Relaxed surfaces of InGaHg2Al2S8 (P-4)

Miller indices refer to the conventional cell with roughly a = 5.5 Å, c = 10.5 Å. A slab's termination, or an adsorbate's site, needn't be the most stable one. Unless it was free, the lattice is the bulk crystal's, which may come from another functional.

A (100) slab (4 Al, 2 Ga, 4 Hg, 2 In and 16 S atoms), relaxed in r2SCAN+rVV10 with the first 10 atoms held:
28
Lattice="5.4528 0 0 0 10.4918 0 0 0 25.6162" pbc="T T F"
In 0 0 11.408
Al 2.726 2.703 11.408
Hg 2.726 7.782 11.408
S 3.996 4.107 12.623
S 1.586 1.307 12.745
S 1.215 6.385 12.865
S 4.116 9.185 12.993
Hg 0 2.71 14.134
Ga 2.726 5.246 14.134
Al 0 7.789 14.134
S 3.712 3.716 6.975
S 1.351 6.521 7.186
Ga 2.754 5.179 8.306
Hg 5.307 3.32 8.665
Al 0.381 7.412 8.876
S 1.33 9.212 9.734
S 4.132 6.406 9.797
S 3.924 1.359 10.071
S 1.568 4.167 10.12
S 1.189 9.278 15.344
S 4.167 6.44 15.407
S 4.002 1.227 15.612
S 1.484 4.13 15.72
Al 2.401 2.319 16.598
Hg 2.862 8.412 16.84
In 5.416 10.432 17.31
S 1.494 1.51 18.365
S 4.349 8.759 18.643

A (100) slab (4 Al, 2 Ga, 4 Hg, 2 In and 16 S atoms), relaxed in r2SCAN+rVV10 with the first 14 atoms held:
28
Lattice="5.4528 0 0 0 10.4918 0 0 0 26.5824" pbc="T T F"
Hg 0 2.71 11.233
Ga 2.726 5.246 11.233
Al 0 7.789 11.233
S 1.337 9.185 12.374
S 4.238 6.385 12.502
S 3.867 1.307 12.623
S 1.457 4.107 12.745
In 0 0 13.96
Al 2.726 2.703 13.96
Hg 2.726 7.782 13.96
S 3.996 4.107 15.174
S 1.586 1.307 15.296
S 1.215 6.385 15.417
S 4.116 9.185 15.545
S 4.125 1.427 7.135
Al 3.028 2.372 8.748
In 5.209 10.486 8.772
S 3.996 4.121 9.636
S 4.038 8.74 9.763
S 1.606 1.164 9.904
S 1.338 6.465 9.989
Hg 0.242 3.162 16.644
Al 0.04 7.841 16.717
Ga 2.697 5.167 16.767
S 4.288 6.365 18.02
S 0.797 9.345 18.195
S 1.742 3.926 18.326
Hg 2.654 8.017 18.432

A (100) slab (6 Al, 3 Ga, 6 Hg, 3 In and 24 S atoms), relaxed in r2SCAN+rVV10 with the first 18 atoms held:
42
Lattice="5.4528 0 0 0 10.4918 0 0 0 31.0691" pbc="T T F"
S 3.996 4.107 12.623
S 1.586 1.307 12.745
S 1.215 6.385 12.865
S 4.116 9.185 12.993
Hg 0 2.71 14.134
Ga 2.726 5.246 14.134
Al 0 7.789 14.134
S 1.337 9.185 15.275
S 4.238 6.385 15.403
S 3.867 1.307 15.524
S 1.457 4.107 15.646
In 0 0 16.861
Al 2.726 2.703 16.861
Hg 2.726 7.782 16.861
S 3.996 4.107 18.076
S 1.586 1.307 18.197
S 1.215 6.385 18.318
S 4.116 9.185 18.446
S 3.712 3.735 6.956
S 1.353 6.529 7.186
Ga 2.761 5.19 8.307
Hg 5.336 3.364 8.615
Al 0.381 7.421 8.876
S 1.322 9.215 9.742
S 4.135 6.41 9.8
S 3.914 1.353 9.994
S 1.579 4.156 10.107
In 5.419 0.046 11.373
Al 2.75 2.665 11.365
Hg 2.747 7.805 11.411
Hg 5.445 2.746 19.588
Ga 2.758 5.296 19.604
Al 5.42 7.748 19.633
S 1.174 9.262 20.81
S 4.165 6.431 20.93
S 4.003 1.231 21.055
S 1.499 4.135 21.164
Al 2.403 2.323 22.046
Hg 2.825 8.459 22.347
In 5.405 10.446 22.76
S 1.498 1.511 23.813
S 4.352 8.773 24.113
